Relaxed structures: amorphous Hf62La38 oxynitride with 47% N

A learned potential made each cell by melting and quenching, and DFT then relaxed it at 0 K.

A cell of the glass, with its volume free (Hf25La16N28O32), relaxed in r2SCAN+rVV10:
101
Lattice="11.5439 0 0 0 11.5439 0 0 0 11.5439" pbc="T T T"
N 6.213 9.607 0.052
O 9.326 0.179 0.223
La 7.521 4.673 0.206
O 1.43 8.395 0.15
Hf 2.582 1.053 0.329
Hf 3.204 4.736 0.369
Hf 11.003 4.285 0.854
N 1.285 5.169 0.918
Hf 10.942 1.177 1.049
N 0.959 11.335 0.999
N 9.076 2.837 1.245
Hf 7.904 1.068 1.472
Hf 10.314 7.343 1.494
N 3.592 9.631 1.76
Hf 1.558 9.565 1.943
O 3.385 1.684 2.026
N 8.573 8.124 2.135
Hf 5.746 9.766 2.07
O 0.234 2.602 2.24
O 3.711 4.948 2.298
N 10.146 5.339 2.527
N 7.163 4.885 2.603
O 7.343 11.023 2.684
O 10.033 0.531 2.832
N 0.08 8.282 2.795
Hf 8.858 3.759 3.048
Hf 7.224 6.935 3.004
La 5.217 3.523 3.2
N 5.556 8.051 3.177
O 7.26 2.033 3.302
La 1.708 5.281 3.476
Hf 3.153 0.444 3.564
N 4.913 10.866 3.736
La 9.268 9.878 3.866
Hf 11.208 1.656 4.064
N 2 10.119 4.07
Hf 3.935 9.013 4.224
O 2.756 7.362 4.314
Hf 6.41 0.479 4.459
O 4.45 1.712 4.469
O 1.63 1.367 4.648
N 10.159 3.315 4.707
Hf 0.869 8.342 4.734
O 7.674 6.922 4.894
La 9.812 6.029 5.217
O 0.518 6.352 5.264
O 5.57 4.121 5.454
O 2.605 4.409 5.488
N 10.508 8.708 5.571
N 10.535 0.663 5.747
N 7.632 10.769 5.709
La 5.493 6.468 5.817
N 4.747 9.123 6.133
O 6.011 1.173 6.373
La 3.562 2.554 6.435
La 1.005 11.317 6.519
Hf 10.58 2.844 6.732
O 1.509 8.806 6.761
O 3.225 0.2 7.094
Hf 9.085 11.384 7.089
La 6.909 3.33 7.232
N 10.343 4.815 7.17
La 1.41 5.444 7.257
Hf 6.006 10.849 7.285
N 0.933 2.61 7.549
O 6.754 5.655 7.522
O 8.99 1.876 7.613
O 3.787 6.776 7.642
Hf 10.854 8.559 7.581
Hf 3.436 8.725 7.595
N 10.667 10.469 8.175
O 9.141 7.862 8.32
O 4.885 3.57 8.57
N 7.565 11.047 8.737
O 5.194 0.975 8.79
O 0.354 7.321 8.91
N 4.853 9.836 8.872
La 9.349 5.714 9.057
Hf 3.37 11.411 9.069
O 2.305 9.662 9.242
La 5.265 5.813 9.331
O 7.848 3.751 9.545
O 1.161 4.794 9.514
Hf 1.145 2.777 9.612
O 1.629 0.687 9.83
La 8.892 1.735 9.974
Hf 4.945 2.43 10.313
Hf 6.097 11.178 10.333
La 0.246 10.118 10.372
O 7.238 6.608 10.485
La 8.232 8.718 10.47
N 3.235 6.377 10.724
Hf 1.01 6.502 10.719
N 11.136 2.485 10.923
N 2.932 2.868 10.85
N 4.159 0.301 10.988
La 3.815 8.689 11.101
O 5.271 4.211 11.328
N 10.435 5.899 11.26
N 6.712 1.467 11.373
O 10.271 8.715 11.433

A cell of the glass, with its volume free (Hf24La15N27O30), relaxed in r2SCAN+rVV10:
96
Lattice="11.3887 0 0 0 11.3887 0 0 0 11.3887" pbc="T T T"
N 4.361 9.075 0.098
O 3.677 2.49 0.224
O 1.347 7.242 0.215
O 10.641 3.159 0.634
La 3.534 0.029 0.716
O 8.673 1.386 0.901
Hf 0.294 10.499 0.948
O 0.86 1.041 0.968
O 6.424 6.677 0.952
O 5.913 0.698 1.403
O 9.201 7.966 1.514
Hf 8.208 6.189 1.717
Hf 5.118 7.996 1.665
La 5.589 3.013 1.773
La 8.011 10.318 1.874
Hf 10.396 1.664 2.13
Hf 1.958 7.576 2.07
O 7.372 4.334 2.277
N 1.461 9.486 2.287
N 10.31 10.938 2.576
O 6.019 9.259 2.792
O 3.307 0.504 2.911
N 3.793 6.989 2.862
O 0.553 6.858 3.199
O 0.568 1.759 3.639
La 2.653 2.803 3.6
La 10.407 8.456 3.559
N 9.427 2.495 3.761
N 8.785 6.14 3.791
O 5.198 2.379 4.032
O 7.542 11.159 3.975
Hf 8.168 4.097 4.131
O 0.966 4.314 4.09
La 5.243 11.231 4.177
La 1.584 10.998 4.289
Hf 11.002 3.166 5.015
La 5.026 6.442 5.12
La 9.27 0.164 5.217
La 1.287 6.22 5.31
O 3.561 9.934 5.324
N 6.593 4.291 5.474
N 2.92 1.88 5.64
N 0.76 8.979 5.599
O 9.223 8.67 5.665
Hf 8.793 6.497 5.801
N 9.43 4.373 5.917
O 3.788 4.599 5.879
O 6.853 7.46 5.935
Hf 4.932 2.905 6.001
O 11.068 1.538 6.267
O 5.309 0.696 6.537
N 10.72 6.64 6.714
N 8.298 1.707 6.766
O 3.088 7.152 6.8
Hf 2.512 9.155 6.809
N 0.826 3.979 6.881
Hf 10.699 8.703 7.113
Hf 1.551 1.945 7.195
Hf 7.77 3.833 7.203
N 1.901 11.216 7.428
O 7.827 5.864 7.77
Hf 7.314 8.106 7.809
Hf 3.863 0.285 7.94
Hf 6.86 0.916 7.927
Hf 10.749 4.913 7.872
N 10.239 10.738 7.916
N 6.015 2.951 7.958
La 2.802 5.002 8.09
O 7.051 10.136 8.106
Hf 9.878 1.571 8.21
O 0.993 8.735 8.469
N 3.911 9.705 8.491
N 3.121 2.41 8.56
N 9.137 8.207 8.778
N 9.389 3.583 8.904
Hf 0.65 10.826 9.079
N 0.378 1.501 9.151
N 5.95 7.742 9.192
O 0.695 5.451 9.308
N 8.366 0.914 9.458
Hf 8.971 10.172 9.503
N 5.316 0.603 9.656
Hf 4.783 2.787 9.749
O 4.36 4.82 9.795
Hf 5.55 9.654 9.805
La 6.589 5.702 10.039
La 2.749 8.094 9.975
La 10.466 7.293 10.667
O 1.824 10.418 10.734
La 1.237 2.826 10.791
N 10.496 9.853 10.788
N 6.706 3.062 10.947
O 7.29 10.215 10.938
Hf 8.93 3.431 10.951
Hf 7.029 0.986 11.051
N 8.852 5.443 11.311

A cell of the glass, with its volume free (Hf27La15N29O33), relaxed in r2SCAN+rVV10:
104
Lattice="11.6351 0 0 0 11.6351 0 0 0 11.6351" pbc="T T T"
O 3.238 1.527 0.038
N 3.901 9.882 -0.001
O 1 9.463 0.124
O 0.005 1.28 0.206
O 9.428 6.386 0.249
Hf 2.604 8.217 0.322
O 6.989 9.05 0.272
O 1.289 3.824 0.463
Hf 8.605 10.46 0.461
O 10.069 3.608 0.585
N 6.734 5.998 0.668
Hf 5.279 1.911 0.788
N 3.41 6.254 0.871
Hf 11.6 10.982 1.042
Hf 1.651 2.001 1.297
Hf 5.111 5.056 1.34
La 11.384 5.569 1.599
O 9.418 8.776 1.554
N 5.564 0.084 1.733
Hf 8.131 7.168 1.708
N 1.912 11.61 1.667
Hf 9.934 1.926 1.862
Hf 3.736 10.736 1.872
N 9.475 11.565 1.926
O 5.403 3.188 2.319
N 1.075 7.572 2.311
O 3.534 8.692 2.298
N 0.033 1.931 2.95
Hf 2.729 6.42 2.943
N 8.472 2.458 3.118
N 9.036 5.975 3.139
O 0.134 10.502 3.143
O 2.53 2.132 3.255
O 4.639 5.672 3.265
O 7.306 8.069 3.423
N 1.479 4.949 3.56
Hf 1.443 0.376 3.746
La 6.978 0.777 3.691
Hf 1.572 8.986 3.76
La 9.673 9.583 3.945
Hf 8.93 4.163 4.077
N 3.033 10.646 4.071
La 5.119 8.581 4.227
La 4.137 3.517 4.338
Hf 0.709 3.322 4.454
O 2.84 7.587 4.634
Hf 7.843 6.755 4.945
O 7.851 10.623 4.907
O 5.164 1.504 5.142
N 10.625 4.088 5.194
N 0.161 8.836 5.25
N 7.692 4.699 5.61
La 0.2 6.447 5.593
O 1.415 0.537 5.786
N 6.06 7.085 5.962
N 9.317 7.461 6.083
N 1.855 3.271 6.182
O 5.066 9.986 6.189
Hf 3.369 11.118 6.164
N 4.715 4.034 6.677
Hf 5.349 1.953 7.101
Hf 6.258 5.39 7.135
O 2.008 6.263 7.068
Hf 0.21 9.699 7.124
N 2.391 9.778 7.236
La 7.48 10.333 7.201
La 9.31 3.545 7.305
O 9.955 10.558 7.302
Hf 1.432 1.705 7.546
Hf 2.87 4.461 7.504
La 4.136 8.1 7.549
N 7.153 1.037 7.601
N 3.625 0.984 7.807
Hf 9.562 6.949 8.005
O 11.189 2.25 8.115
O 10.669 5.206 8.311
N 11.423 8.02 8.267
O 7.936 5.47 8.482
O 0.701 11.487 8.504
O 5.337 6.42 8.587
O 5.621 2.902 8.981
N 2.107 3.076 9.104
Hf 1.417 6.915 9.05
La 10.135 0.248 9.229
O 2.989 5.544 9.248
O 5.624 9.391 9.215
O 8.676 8.135 9.321
O 8.901 2.609 9.568
Hf 7.121 1.515 9.672
La 2.541 10.585 9.676
N 2.666 8.257 9.816
Hf 3.871 2.315 9.861
La 11.461 3.596 10.094
La 6.664 7.333 10.137
O 5.225 0.748 10.414
N 7.73 11.356 10.408
N 0.757 6.192 10.864
La 10.679 8.163 10.913
Hf 5.785 10.433 10.925
La 8.193 4.39 11.139
Hf 2.663 4.989 11.121
N 10.318 10.453 11.071
N 4.377 3.798 11.403
O 7.023 2.443 11.617

A cell of the glass, with its volume free (Hf25La16N28O32), relaxed in r2SCAN+rVV10:
101
Lattice="11.5077 0 0 0 11.5077 0 0 0 11.5077" pbc="T T T"
Hf 4.96 3.09 0.009
N 4.423 5.13 0.086
O 3.848 8.647 0.256
N 1.272 6.254 0.482
La 9.828 7.88 0.607
La 6.286 8.498 0.577
Hf 0.758 10.55 0.555
O 2.46 0.109 0.663
Hf 7.292 1.058 0.902
N 0.624 3.262 0.996
Hf 2.701 4.78 1.099
Hf 10.305 2.006 1.328
N 3.319 2.757 1.329
La 7.639 5.011 1.534
N 6.273 2.743 1.56
O 6.432 10.854 1.61
N 11.101 9.572 1.99
O 8.887 0.576 2.074
N 9.394 3.543 2.397
Hf 1.647 1.968 2.545
O 6.65 7.19 2.458
O 9.607 6.822 2.619
La 11.257 4.958 2.692
Hf 4.733 2.307 3.04
O 2.838 5.474 2.964
N 11.36 1.051 3.093
Hf 10.095 10.876 3.139
N 4.9 9.531 3.532
N 3.154 0.961 3.561
La 4.447 7.276 3.688
O 8.384 9.465 3.652
Hf 6.56 10.563 3.701
N 1.154 3.307 3.92
N 5.971 1.042 4.038
O 7.681 5.108 3.961
Hf 8.085 7.267 4.033
O 2.313 8.602 4.02
Hf 3.192 10.397 3.978
Hf 8.544 3.264 4.271
La 0.079 8.235 4.328
N 4.182 3.394 4.702
O 0.668 6.011 4.791
Hf 2.36 4.646 4.906
O 10.993 10.435 4.902
O 8.706 1.187 4.982
Hf 11.491 1.987 5.154
O 6.499 7.123 5.26
N 10.174 3.589 5.421
O 9.48 7.414 5.492
Hf 3.555 1.529 5.606
O 3.679 6.095 5.556
Hf 6.742 1.172 5.897
N 3.261 10.945 5.899
N 6.735 10.59 5.964
N 7.379 3.206 6.127
La 5.771 4.882 6.051
N 1.813 2.012 6.404
La 9.236 10.714 6.409
La 10.747 5.627 6.789
O 4.604 8.473 6.801
N 10.675 1.154 6.947
O 1.561 4.778 6.941
O 0.655 8.677 6.987
Hf 9.133 2.563 7.102
O 5.033 1.242 7.15
La 2.659 7.39 7.17
Hf 4.882 10.343 7.216
La 7.052 7.956 7.419
La 1.403 11.181 7.435
O 4.063 3.915 7.958
N 7.805 1.198 8.13
Hf 2.164 3.279 8.149
N 6.144 6.026 8.29
O 9.089 6.912 8.307
O 9.87 3.839 8.462
O 3.338 10.57 8.621
N 9.568 10.438 8.734
Hf 6.033 1.919 8.945
La 10.824 8.456 8.861
N 6.133 9.784 8.931
O 1.316 1.503 9.098
O 0.321 6.291 9.085
Hf 4.687 5.235 9.391
O 3.286 6.84 9.351
La 10.329 1.157 9.479
La 8.172 5.216 9.598
Hf 7.687 10.766 9.645
N 6.186 3.694 9.903
N 1.935 3.907 10.12
O 3.913 1.788 10.212
N 6.368 0.707 10.588
Hf 0.287 5.077 10.64
N 0.92 9.109 10.625
La 4.234 10.898 10.672
Hf 2.356 7.669 10.924
Hf 1.838 1.994 11.042
O 8.234 9.581 11.234
O 8.897 1.929 11.337
N 11.494 0.78 11.445
O 9.951 5.392 11.428
O 7.672 6.766 11.423

A cell of the glass, with its volume free (Hf24La15N27O30), relaxed in r2SCAN+rVV10:
96
Lattice="11.3323 0 0 0 11.3323 0 0 0 11.3323" pbc="T T T"
O 9.459 9.834 0.049
N 3.932 0.237 0.146
N 10.59 0.949 0.344
N 6.206 6.134 0.377
O 10.761 4.035 0.506
La 8.547 5.109 0.583
Hf 7.421 10.12 0.625
La 1.229 7.744 0.944
Hf 5.667 1.291 0.961
Hf 5.271 4.41 1.032
N 3.403 8.833 1.008
O 1.205 10.452 1.024
La 1.943 4.105 1.282
N 6.721 3.155 1.532
N 5.717 10.282 1.663
Hf 10.469 10.56 1.797
Hf 10.465 2.421 1.938
Hf 3.212 10.735 1.9
O 9.456 6.444 2.127
La 5.013 7.772 2.235
O 1.007 5.992 2.512
N 8.455 10.209 2.646
O 4.694 0.974 2.736
O 9.168 3.768 2.737
N 4.077 4.499 2.676
O 11.172 8.963 2.854
N 0.571 3.218 3.085
N 10.379 0.77 3.213
Hf 10.665 5.196 3.238
O 1.935 0.356 3.428
O 3.951 9.887 3.709
Hf 5.889 10.567 3.658
La 3.33 2.335 3.877
La 7.05 3.347 3.944
La 8.97 8.137 3.872
O 6.416 8.642 4.063
O 3.638 7.266 4.194
Hf 8.819 0.048 4.385
Hf 4.202 5.422 4.535
N 6.947 0.873 4.595
La 1.818 9.237 4.646
Hf 0.495 1.157 4.685
N 10.164 5.946 5.064
N 5.099 2.954 5.235
N 6.094 5.728 5.277
O 1.5 2.672 5.634
N 9.215 9.808 5.559
N 0.815 10.913 5.923
O 3.67 0.864 6.019
O 9.93 1.204 5.961
La 5.19 8.099 6.114
Hf 5.781 1.188 6.331
N 3.439 4.838 6.359
La 0.884 5.04 6.408
N 5.499 10.404 6.637
N 7.543 3.661 6.794
Hf 5.509 4.329 6.821
N 2.838 8.882 6.821
La 8.531 5.801 6.858
Hf 10.463 10.572 6.99
Hf 2.968 2.585 7.077
Hf 9.033 2.462 7.312
O 10.271 4.059 7.445
Hf 3.433 10.714 7.495
O 11.034 8.762 7.689
O 7.227 0.993 7.785
O 6.977 8.136 7.863
N 4.814 2.634 8.076
O 1.541 6.424 8.117
O 2.459 1.068 8.323
O 1.803 3.726 8.31
Hf 1.515 8.39 8.435
Hf 6.739 10.21 8.374
O 5.806 5.391 8.587
O 8.794 10.399 8.633
O 11.045 0.266 9.013
O 4.866 10.98 9.064
La 3.323 5.433 9.182
N 9.049 2.427 9.369
La 6.704 2.892 9.491
O 4.323 7.653 9.51
N 2.381 9.966 9.503
La 9.555 8.328 9.561
La 11.327 3.234 9.713
O 8.351 6.288 9.701
Hf 6.344 7.065 9.792
Hf 3.607 1.598 9.993
Hf 9.259 0.548 10.164
O 0.333 7.949 10.193
N 6.566 9.083 10.356
Hf 4.178 9.532 10.491
Hf 1.078 0.133 10.561
N 1.783 2.034 10.814
N 7.283 0.632 11.078
N 4.683 2.958 11.06
O 2.377 5.779 11.221

A cell of the glass, with its volume free (Hf24La15N27O30), relaxed in r2SCAN+rVV10:
96
Lattice="11.3238 0 0 0 11.3238 0 0 0 11.3238" pbc="T T T"
N 2.828 9.375 0.063
Hf 4.895 2.886 0.267
O 9.033 3.534 0.534
O 6.011 9.563 0.611
N 6.858 1.917 0.702
N 11.1 1.849 0.778
Hf 5.926 5.899 1.022
N 10.316 10.183 0.985
Hf 4.312 8.487 1.08
Hf 5.835 0.2 1.223
Hf 9.342 0.642 1.181
La 2.26 5 1.158
Hf 0.945 9.42 1.29
N 3.251 2.847 1.387
N 11.227 5.222 1.444
Hf 1.715 1.493 1.492
La 8.233 8.799 1.521
O 3.971 6.542 1.838
N 5.607 4.13 1.973
Hf 7.508 3.386 2.122
Hf 10.548 3.36 2.127
O 7.661 10.971 2.122
N 7.317 6.753 2.194
N 0.821 7.973 2.616
N 1.685 11.107 2.61
N 4.858 0.645 2.915
N 9.46 1.65 3.141
N 1.044 2.889 3.079
La 10.304 6.533 3.149
N 4.065 8.974 3.092
N 9 4.419 3.298
La 4.433 2.962 3.722
Hf 3.448 10.707 3.737
O 6.88 2.526 3.829
La 2.614 7.309 3.816
La 6.983 0.15 4.447
La 0.23 0.642 4.529
La 7.071 6.392 4.471
O 3.09 4.846 4.659
O 0.493 5.781 4.687
Hf 8.855 2.931 4.79
Hf 1.222 3.812 4.91
N 7.418 8.794 5.161
O 2.307 2.152 5.538
O 4.841 10.889 5.519
O 4.89 6.801 5.563
N 2.19 10.699 5.589
N 10.741 3.044 5.69
O 10.633 10.084 5.689
O 9.41 6.779 5.773
O 7.581 4.273 5.887
O 4.989 2.157 6.091
N 8.062 1.422 6.248
Hf 9.172 8.907 6.376
Hf 3.442 0.836 6.512
Hf 3.29 5.936 6.464
N 2.021 7.53 6.494
La 5.399 8.879 6.474
Hf 0.035 6.413 6.644
Hf 1.081 9.441 6.843
O 1.584 4.72 6.926
Hf 6.609 2.751 7.101
N 10.792 8.142 7.627
Hf 10.463 3.16 7.717
La 8.127 5.619 7.708
O 5.787 4.428 7.85
O 10.512 5.262 8.048
N 8.307 9.912 7.991
O 10.562 1.098 8.067
Hf 8.523 0.623 8.166
O 6.39 7.119 8.267
O 3.133 1.278 8.424
N 8.61 3.383 8.433
O 3.549 5.928 8.417
O 4.51 9.827 8.704
N 1.514 10 8.746
O 6.765 1.587 8.812
La 2.453 3.688 8.902
Hf 5.341 5.66 9.415
O 0.269 3.112 9.45
La 2.305 7.721 9.614
La 6.543 8.957 9.667
La 10.268 9.386 9.736
Hf 3.137 10.947 9.775
Hf 11.229 1.28 10.13
N 9.138 0.801 10.333
Hf 7.854 2.853 10.335
O 1.496 5.467 10.309
O 4.024 4.268 10.436
N 6.69 4.627 10.689
La 10.573 5.725 10.671
O 8.572 8.062 10.665
O 1.732 0.763 10.828
N 5.059 7.183 10.827
O 0.344 7.968 10.937
O 4.535 0.811 11.067
